Relaxed structures from a DFT study of these cases:
- Ru in place of one Al atom in the top plane of the Al/Ni-terminated NiAl(110) surface
- Ru in place of one Al atom 2.1 Å below the Al/Ni-terminated NiAl(110) surface
- Ru in place of one Al atom 4.2 Å below the Al/Ni-terminated NiAl(110) surface

They can include metastable forms, forms that only their symmetry keeps from distorting, and reference structures, such as a clean host or a free molecule. Many lattices were held, and may come from another functional. Learned potentials proposed many of the starting structures, and made any amorphous part.

A slab (35 Al, 36 Ni and 1 Ru atoms), relaxed in rev-vdW-DF2 with the first 24 atoms held:
72
Lattice="8.6358 0 0 -2.8786 8.1419 0 0 0 23.7" pbc="T T F"
Ni 0 0 5.5
Al 6.237 0.678 5.5
Ni 3.838 1.357 5.5
Al 1.439 2.035 5.5
Ni -0.96 2.714 5.5
Al 5.277 3.392 5.5
Ni 2.879 4.071 5.5
Al 0.48 4.75 5.5
Ni -1.919 5.428 5.5
Al 4.318 6.106 5.5
Ni 1.919 6.785 5.5
Al -0.48 7.463 5.5
Al 4.318 0 7.535
Ni 1.919 0.678 7.535
Al -0.48 1.357 7.535
Ni 5.757 2.035 7.535
Al 3.358 2.714 7.535
Ni 0.959 3.392 7.535
Al -1.439 4.071 7.535
Ni 4.798 4.75 7.535
Al 2.399 5.428 7.535
Ni 0 6.106 7.535
Al -2.399 6.785 7.535
Ni 3.838 7.463 7.535
Ni 2.886 4.064 9.549
Ni 1.912 6.792 9.549
Al 6.235 0.68 9.569
Ni 3.838 1.357 9.579
Al 1.442 2.035 9.569
Ni -0.957 2.716 9.566
Al 5.278 3.391 9.572
Al 0.48 4.749 9.56
Ni -1.919 5.428 9.574
Al 4.318 6.107 9.56
Al -0.48 7.465 9.572
Ni 5.755 8.14 9.566
Al 4.315 0.007 11.611
Ni 1.914 0.68 11.62
Al -0.479 1.357 11.596
Ni 5.763 2.034 11.62
Al 3.362 2.707 11.611
Ni 0.954 3.399 11.597
Al -1.44 4.073 11.604
Ni 4.799 4.762 11.605
Al 2.399 5.428 11.558
Ni 0 6.095 11.605
Al -2.397 6.784 11.604
Ni 3.845 7.457 11.597
Ni 0.013 0.008 13.613
Al 6.241 0.664 13.643
Al 1.437 2.051 13.643
Ni 7.665 2.706 13.613
Al 5.268 3.403 13.644
Ni 2.871 4.088 13.565
Ni -1.918 5.428 13.619
Ni 1.927 6.769 13.565
Al -0.469 7.454 13.645
Ni 3.839 1.357 13.694
Al 0.499 4.754 13.655
Al 4.3 6.102 13.655
Ni 1.974 0.705 15.567
Ni 5.703 2.009 15.567
Ni 0.885 3.396 15.591
Ni 4.845 4.803 15.597
Ni -0.047 6.053 15.597
Ni 3.913 7.46 15.591
Al -0.479 1.357 15.749
Ru 2.399 5.428 15.683
Al 3.306 2.862 15.766
Al 7.163 4.04 15.75
Al -2.365 6.815 15.751
Al 1.492 7.995 15.766

A slab (35 Al, 36 Ni and 1 Ru atoms), relaxed in rev-vdW-DF2 with the first 24 atoms held:
72
Lattice="8.6358 0 0 -2.8786 8.1419 0 0 0 23.7" pbc="T T F"
Ni 0 0 5.5
Al 6.237 0.678 5.5
Ni 3.838 1.357 5.5
Al 1.439 2.035 5.5
Ni -0.96 2.714 5.5
Al 5.277 3.392 5.5
Ni 2.879 4.071 5.5
Al 0.48 4.75 5.5
Ni -1.919 5.428 5.5
Al 4.318 6.106 5.5
Ni 1.919 6.785 5.5
Al -0.48 7.463 5.5
Al 4.318 0 7.535
Ni 1.919 0.678 7.535
Al -0.48 1.357 7.535
Ni 5.757 2.035 7.535
Al 3.358 2.714 7.535
Ni 0.959 3.392 7.535
Al -1.439 4.071 7.535
Ni 4.798 4.75 7.535
Al 2.399 5.428 7.535
Ni 0 6.106 7.535
Al -2.399 6.785 7.535
Ni 3.838 7.463 7.535
Ni 0.012 0.009 9.549
Ni 1.906 6.776 9.549
Al 6.238 0.67 9.552
Ni 3.829 1.366 9.574
Al 1.445 2.043 9.571
Ni -0.957 2.724 9.578
Al 5.277 3.392 9.57
Ni 2.875 4.061 9.577
Al 0.473 4.742 9.571
Ni -1.911 5.418 9.574
Al 4.316 6.114 9.552
Al -0.48 7.463 9.564
Ni 1.941 0.701 11.598
Al -0.466 1.346 11.588
Ni 5.77 1.971 11.556
Ni 0.958 3.393 11.605
Ni 4.782 4.814 11.556
Al 2.383 5.439 11.588
Ni -0.024 6.084 11.598
Al -2.398 6.811 11.587
Ni 3.837 7.463 11.593
Al 1.436 8.115 11.587
Al 3.424 2.746 11.68
Al 7.128 4.038 11.681
Ni 0 0.004 13.63
Al 6.232 0.694 13.618
Ni 3.84 1.264 13.629
Al 1.461 2.033 13.642
Ni -0.894 2.638 13.634
Ni 2.811 4.147 13.633
Al 0.456 4.753 13.642
Ni -1.923 5.521 13.63
Al 4.321 6.091 13.618
Ni 1.917 6.781 13.631
Al -0.481 7.463 13.647
Ru 5.276 3.393 13.666
Ni 1.94 0.69 15.588
Ni 5.796 1.914 15.59
Al 3.418 2.741 15.634
Ni 0.958 3.393 15.575
Al 7.134 4.044 15.634
Ni 4.756 4.871 15.59
Ni -0.023 6.096 15.589
Ni 3.837 7.463 15.575
Al -0.461 1.345 15.807
Al 2.377 5.44 15.807
Al -2.399 6.812 15.804
Al 1.437 8.115 15.803

A slab (35 Al, 36 Ni and 1 Ru atoms), relaxed in rev-vdW-DF2 with the first 24 atoms held:
72
Lattice="8.6358 0 0 -2.8786 8.1419 0 0 0 23.7" pbc="T T F"
Ni 0 0 5.5
Al 6.237 0.678 5.5
Ni 3.838 1.357 5.5
Al 1.439 2.035 5.5
Ni -0.96 2.714 5.5
Al 5.277 3.392 5.5
Ni 2.879 4.071 5.5
Al 0.48 4.75 5.5
Ni -1.919 5.428 5.5
Al 4.318 6.106 5.5
Ni 1.919 6.785 5.5
Al -0.48 7.463 5.5
Al 4.318 0 7.535
Ni 1.919 0.678 7.535
Al -0.48 1.357 7.535
Ni 5.757 2.035 7.535
Al 3.358 2.714 7.535
Ni 0.959 3.392 7.535
Al -1.439 4.071 7.535
Ni 4.798 4.75 7.535
Al 2.399 5.428 7.535
Ni 0 6.106 7.535
Al -2.399 6.785 7.535
Ni 3.838 7.463 7.535
Ni 3.852 1.296 9.503
Ni 2.864 4.131 9.504
Ni 0.022 0.02 9.552
Al 6.247 0.673 9.564
Al 1.504 2.064 9.641
Ni -0.96 2.714 9.559
Al 5.212 3.363 9.641
Al 0.469 4.756 9.564
Ni 6.694 5.407 9.552
Al 4.319 6.126 9.566
Ni 1.919 6.785 9.588
Al -0.482 7.444 9.565
Al 4.291 0.072 11.601
Ni 1.875 0.593 11.618
Al -0.469 1.347 11.603
Ni 5.842 1.991 11.618
Ru 3.358 2.714 11.61
Ni 0.874 3.438 11.617
Al 7.186 4.082 11.603
Ni 4.841 4.835 11.619
Al 2.425 5.356 11.602
Ni 0.027 6.116 11.612
Al -2.399 6.785 11.607
Ni 3.811 7.454 11.612
Ni 0.018 0.018 13.644
Al 1.506 2.065 13.579
Ni -0.959 2.714 13.626
Al 5.211 3.364 13.58
Ni 6.699 5.41 13.644
Ni 1.919 6.785 13.597
Al 6.251 0.667 13.659
Ni 3.857 1.29 13.695
Ni 2.86 4.138 13.694
Al 0.466 4.762 13.659
Al 4.319 6.131 13.66
Al -0.481 7.439 13.66
Ni 1.911 0.691 15.561
Ni 5.755 2.05 15.56
Ni 0.961 3.378 15.56
Ni 4.805 4.737 15.562
Ni -0.015 6.099 15.595
Ni 3.852 7.471 15.596
Al -0.477 1.369 15.77
Al 3.358 2.714 15.774
Al 7.193 4.059 15.77
Al 2.393 5.447 15.786
Al -2.399 6.785 15.787
Al 1.445 8.123 15.787
